Relaxed structures: P213 ZrOS(110) on F-43m ZnSe(110)

1 cell of ZrOS(110) on 2 of ZnSe(110), with [001] along [001]; the film is strained by −1.1% and −1.1% in the plane and +1.2% along its normal. The learned potential PET-MAD placed the film on the substrate, for up to three pairs of terminations. DFT then relaxed up to 6 Å on each side of the interface, with the rest of the substrate held and the rest of the film rigid, and the same atoms of each slab alone.

The interface (20 O, 20 S, 20 Se, 20 Zn and 20 Zr atoms), relaxed in r2SCAN+rVV10:
100
Lattice="0 5.6447 0 -7.9828 0 0 0 0 53.76" pbc="T T F"
Se -3.995 4.357 7.201
Se -0.003 4.357 7.201
Zn -5.992 3.236 7.834
Zn -2 3.236 7.834
Zn -3.991 5.633 9.27
Zn 0.001 5.633 9.27
Se -5.988 1.408 9.371
Se -1.996 1.408 9.371
Se -3.991 4.252 11.326
Se 0 4.252 11.326
Zn -5.986 2.833 11.37
Zn -1.994 2.833 11.37
Zn -3.991 0 13.339
Zn 0 0 13.339
Se -5.987 1.411 13.339
Se -1.996 1.411 13.339
Zn -5.987 2.822 15.335
Zn -1.996 2.822 15.335
Se -3.991 4.234 15.335
Se 0 4.234 15.335
Zn -3.991 0 17.331
Zn 0 0 17.331
Se -5.987 1.411 17.331
Se -1.996 1.411 17.331
Zn -5.987 2.822 19.327
Zn -1.996 2.822 19.327
Se -3.991 4.234 19.327
Se 0 4.234 19.327
Zn -7.971 0.011 21.317
Se -5.98 1.416 21.333
Se -2.002 1.397 21.3
Zn -4.002 5.633 21.321
Zn -2.026 2.874 23.243
Se -7.954 4.186 23.273
Se -4.014 4.274 23.332
Zn -5.944 2.781 23.361
Se -1.955 1.473 25.208
Zn -0.102 5.607 25.216
Zn -3.915 0.036 25.445
Se -6.071 1.344 25.408
S -4.1 3.688 26.795
S -0.578 4.405 27.227
O -3.383 0.798 27.642
Zr -6.516 2.994 27.615
Zr -2.077 2.229 27.987
O -0.029 1.651 28.13
O -6.044 4.665 28.735
Zr -4.01 5.115 28.956
Zr -7.494 0.227 29.543
O -2.764 3.521 29.473
S -5.404 1.765 29.581
S -2.008 0.768 30.209
S -0.041 3.58 30.855
Zr -2.6 3.054 31.51
O -7.265 0.698 31.56
S -4.703 4.539 31.551
Zr -6.03 2.257 32.152
O -4.027 1.767 32.323
O -2.049 4.587 32.82
Zr -0.045 5.081 33.011
Zr -3.471 0.23 33.608
S -1.37 1.719 33.6
O -6.785 3.528 33.588
S -6.035 0.766 34.261
S -4.036 3.594 34.961
O -3.287 0.71 35.635
Zr -6.594 3.052 35.615
S -0.711 4.542 35.624
Zr -2.041 2.258 36.213
O -0.035 1.767 36.409
O -6.04 4.587 36.906
Zr -4.037 5.081 37.098
Zr -7.462 0.23 37.694
S -5.361 1.719 37.686
O -2.794 3.528 37.674
S -2.044 0.766 38.347
S -0.045 3.594 39.048
O -7.278 0.71 39.721
Zr -2.603 3.052 39.701
S -4.703 4.542 39.711
Zr -6.032 2.258 40.299
O -4.027 1.767 40.495
O -2.049 4.587 40.993
Zr -0.045 5.081 41.184
Zr -3.446 0.251 41.788
S -1.371 1.723 41.769
O -6.77 3.524 41.755
S -6.025 0.743 42.474
S -4.046 3.592 43.106
S -0.691 4.532 43.737
O -3.274 0.703 43.84
Zr -6.537 3.044 43.773
O -0.053 1.86 44.526
Zr -2.119 2.302 44.513
Zr -4.03 5.056 45.239
O -6.07 4.391 45.252
Zr -7.519 0.254 45.575
O -2.916 3.552 45.803
S -5.453 1.498 46.106
S -1.808 0.662 46.582

The strained slab of P213 ZrOS(110) alone (20 O, 20 S and 20 Zr atoms), relaxed in r2SCAN+rVV10:
60
Lattice="0 5.6447 0 -7.9828 0 0 0 0 33.6" pbc="T T F"
S -4.274 3.489 6.895
S -0.625 4.346 7.345
O -3.156 0.741 7.657
Zr -6.538 3.112 7.88
O -0.013 1.606 8.232
Zr -2.05 2.256 8.21
O -6.029 4.692 8.949
Zr -3.958 5.141 8.937
O -2.791 3.545 9.617
Zr -7.518 0.249 9.691
S -5.373 1.728 9.718
S -2.03 0.78 10.357
S -0.046 3.578 10.985
O -7.282 0.714 11.709
Zr -2.62 3.076 11.659
S -4.699 4.551 11.686
Zr -6.021 2.265 12.29
O -4.026 1.775 12.466
O -2.047 4.595 12.963
Zr -0.044 5.089 13.155
S -1.369 1.727 13.743
O -6.784 3.536 13.732
Zr -3.47 0.238 13.751
S -6.034 0.774 14.404
S -4.035 3.602 15.105
O -3.286 0.718 15.779
Zr -6.593 3.06 15.759
S -0.71 4.55 15.768
Zr -2.04 2.266 16.357
O -0.034 1.775 16.553
O -6.039 4.595 17.05
Zr -4.035 5.089 17.241
Zr -7.461 0.238 17.838
S -5.36 1.727 17.83
O -2.793 3.536 17.818
S -2.043 0.774 18.491
S -0.044 3.602 19.191
Zr -2.602 3.06 19.845
O -7.277 0.718 19.865
S -4.702 4.55 19.855
Zr -6.031 2.266 20.443
O -4.026 1.775 20.639
O -2.047 4.595 21.136
Zr -0.044 5.089 21.328
Zr -3.445 0.258 21.931
S -1.369 1.731 21.913
O -6.769 3.532 21.899
S -6.023 0.751 22.617
S -4.045 3.6 23.25
Zr -6.536 3.052 23.917
S -0.69 4.539 23.88
O -3.273 0.711 23.983
O -0.052 1.868 24.669
Zr -2.118 2.309 24.656
O -6.069 4.399 25.395
Zr -4.029 5.064 25.383
Zr -7.517 0.262 25.719
O -2.915 3.56 25.947
S -5.452 1.505 26.25
S -1.807 0.67 26.725
